Relaxed surfaces of V6CN2 (P-31m)

Miller indices refer to the conventional cell with roughly a = 4.9 Å, c = 4.5 Å. A slab's termination, or an adsorbate's site, needn't be the most stable one. Unless it was free, the lattice is the bulk crystal's, which may come from another functional.

A (0001) slab (2 C, 4 N and 12 V atoms), relaxed in RPBE:
18
Lattice="4.9662 0 0 -2.4831 4.3009 0 0 0 23.6867" pbc="T T F"
N 2.483 1.434 7.563
V 3.213 0.007 8.521
V 0.882 1.515 8.521
V 3.354 2.779 8.521
C 0 0 9.53
V 1.69 0.004 10.672
V 4.118 1.462 10.672
V 1.641 2.836 10.672
N 2.483 1.434 11.842
N 0 2.867 11.845
V 0.842 1.465 13.015
V -1.635 2.839 13.015
V 0.793 4.297 13.015
C 0 0 14.157
V -0.87 1.521 15.166
V 1.601 2.786 15.166
V -0.73 4.294 15.166
N 0 2.867 16.124

A (0001) slab with H added as an adsorbate (6 C, 1 H, 12 N and 36 V atoms), relaxed in RPBE with the first 30 atoms held:
55
Lattice="0 8.6018 0 -7.4494 4.3009 0 0 0 23.6867" pbc="T T F"
N -2.483 1.434 6.313
N -4.966 5.735 6.313
N 0 5.735 6.313
V -1.613 2.779 7.271
V -4.236 4.308 7.271
V -6.567 5.815 7.271
V -1.601 5.815 7.271
V -4.096 7.08 7.271
V -6.719 8.609 7.271
V -1.753 8.609 7.271
V -4.084 10.116 7.271
V -6.579 11.381 7.271
C 0 0 8.28
C -2.483 4.301 8.28
C -4.966 8.602 8.28
V -0.848 1.462 9.422
V -3.325 2.836 9.422
V -5.76 4.304 9.422
V -0.793 4.304 9.422
V -3.331 5.763 9.422
V -5.808 7.137 9.422
V -0.842 7.137 9.422
V -3.276 8.605 9.422
V -5.814 10.063 9.422
N -2.483 1.434 10.592
N -4.966 2.867 10.595
N 0 2.867 10.595
N -4.966 5.735 10.592
N 0 5.735 10.592
N -2.483 7.168 10.595
V -1.639 2.844 11.757
V -4.176 4.296 11.767
V -6.607 5.769 11.766
V -1.642 5.766 11.76
V -4.116 7.138 11.767
V -6.656 8.598 11.76
V -1.683 8.599 11.757
V -4.127 10.061 11.757
V -6.601 11.441 11.76
C -7.446 4.302 12.905
C -2.485 4.302 12.904
C -4.966 8.599 12.904
V -0.865 1.528 13.908
V -3.372 2.788 13.911
V -5.717 4.288 13.941
V -0.734 4.309 13.914
V -3.327 5.809 13.945
V -5.846 7.117 13.948
V -0.869 7.086 13.915
V -3.21 8.593 13.908
V -5.842 10.114 13.914
N -0.041 2.872 14.877
H -4.963 5.738 14.892
N -2.46 7.207 14.877
N -4.95 11.438 14.876

A (0001) slab with H added as an adsorbate (6 C, 1 H, 12 N and 36 V atoms), relaxed in RPBE with the first 30 atoms held:
55
Lattice="0 8.6018 0 -7.4494 4.3009 0 0 0 23.6867" pbc="T T F"
N -2.483 1.434 6.313
N -4.966 5.735 6.313
N 0 5.735 6.313
V -1.613 2.779 7.271
V -4.236 4.308 7.271
V -6.567 5.815 7.271
V -1.601 5.815 7.271
V -4.096 7.08 7.271
V -6.719 8.609 7.271
V -1.753 8.609 7.271
V -4.084 10.116 7.271
V -6.579 11.381 7.271
C 0 0 8.28
C -2.483 4.301 8.28
C -4.966 8.602 8.28
V -0.848 1.462 9.422
V -3.325 2.836 9.422
V -5.76 4.304 9.422
V -0.793 4.304 9.422
V -3.331 5.763 9.422
V -5.808 7.137 9.422
V -0.842 7.137 9.422
V -3.276 8.605 9.422
V -5.814 10.063 9.422
N -2.483 1.434 10.592
N -4.966 2.867 10.595
N 0 2.867 10.595
N -4.966 5.735 10.592
N 0 5.735 10.592
N -2.483 7.168 10.595
V -1.654 2.853 11.739
V -4.153 4.307 11.74
V -1.643 5.744 11.738
V -4.115 7.144 11.747
V -6.653 8.593 11.747
V -4.13 10.068 11.748
V -6.604 5.784 11.798
V -1.707 8.593 11.8
V -6.588 11.427 11.8
C 0 -0.001 12.838
C -2.481 4.301 12.934
C -4.966 8.601 12.88
V -3.291 2.703 13.869
V -0.692 4.407 13.864
V -3.462 5.8 13.866
V -5.879 7.121 13.891
V -3.227 8.554 13.888
V -5.787 10.133 13.891
V -0.713 1.448 14.102
V -5.83 4.207 14.094
V -0.897 7.253 14.101
N -4.851 2.826 14.875
N -0.02 2.996 14.875
N -2.582 7.093 14.876
H -7.446 4.299 15.183
